Relaxed structures: Na2Cd2PSb

In Na2Cd2PSb, a fraction x of the Sb atoms was replaced by Bi. Every composition used one cell of 12 atoms with 2 of these sites, and the atoms and the lattice relaxed.

Na2Cd2PSb (Cm), relaxed in PBEsol (VASP):
{"group": "Cm", "cell": {"a": 8.107, "b": 4.703, "c": 8.094, "beta": 109.48}, "sites": [["Cd", "2a", 0.2525, 0, 0.7586], ["Cd", "2a", 0.263, 0.5, 0.2878], ["Na", "2a", 0.014, 0.5, 0.542], ["Na", "2a", 0.4992, 0.5, 0.9998], ["P", "2a", 0.381, 0.5, 0.6407], ["Sb", "2a", 0.3837, 0, 0.1507]]}

Na2Cd2PSb (Cm), relaxed in r2SCAN (VASP):
{"group": "Cm", "cell": {"a": 8.168, "b": 4.726, "c": 8.146, "beta": 109.45}, "sites": [["Cd", "2a", 0.2525, 0, 0.7588], ["Cd", "2a", 0.2624, 0.5, 0.288], ["Na", "2a", 0, 0, 0.0001], ["Na", "2a", 0.0143, 0.5, 0.541], ["P", "2a", 0.3808, 0.5, 0.6414], ["Sb", "2a", 0.3833, 0, 0.1503]]}

Na4Cd4P2BiSb (Pm), relaxed in r2SCAN (VASP):
{"group": "Pm", "cell": {"a": 8.186, "b": 4.753, "c": 8.228, "beta": 109.52}, "sites": [["Bi", "1b", 0.1498, 0.5, 0.8829], ["Cd", "1a", 0.2912, 0, 0.7582], ["Cd", "1a", 0.7579, 0, 0.253], ["Cd", "1b", 0.2893, 0.5, 0.2667], ["Cd", "1b", 0.7552, 0.5, 0.7513], ["Na", "1a", 0.5438, 0, 0.515], ["Na", "1a", 0.9981, 0, 0.0017], ["Na", "1b", 0.544, 0.5, 0.0162], ["Na", "1b", 0.9984, 0.5, 0.4969], ["P", "1a", 0.6405, 0, 0.8804], ["P", "1b", 0.6405, 0.5, 0.3808], ["Sb", "1a", 0.1504, 0, 0.3832]]}

Na2Cd2PBi (Cm), relaxed in PBEsol (VASP):
{"group": "Cm", "cell": {"a": 8.18, "b": 4.782, "c": 8.194, "beta": 109.44}, "sites": [["Bi", "2a", 0.3836, 0, 0.1506], ["Cd", "2a", 0.2503, 0, 0.755], ["Cd", "2a", 0.266, 0.5, 0.2938], ["Na", "2a", 0.0153, 0.5, 0.5453], ["Na", "2a", 0.496, 0.5, 0.9955], ["P", "2a", 0.3821, 0.5, 0.6395]]}

Na2Cd2PBi (Cm), relaxed in r2SCAN (VASP):
{"group": "Cm", "cell": {"a": 8.232, "b": 4.809, "c": 8.236, "beta": 109.47}, "sites": [["Bi", "2a", 0.3825, 0, 0.1498], ["Cd", "2a", 0.2512, 0, 0.7547], ["Cd", "2a", 0.2653, 0.5, 0.2933], ["Na", "2a", 0.0163, 0.5, 0.5443], ["Na", "2a", 0.495, 0.5, 0.9972], ["P", "2a", 0.383, 0.5, 0.6403]]}
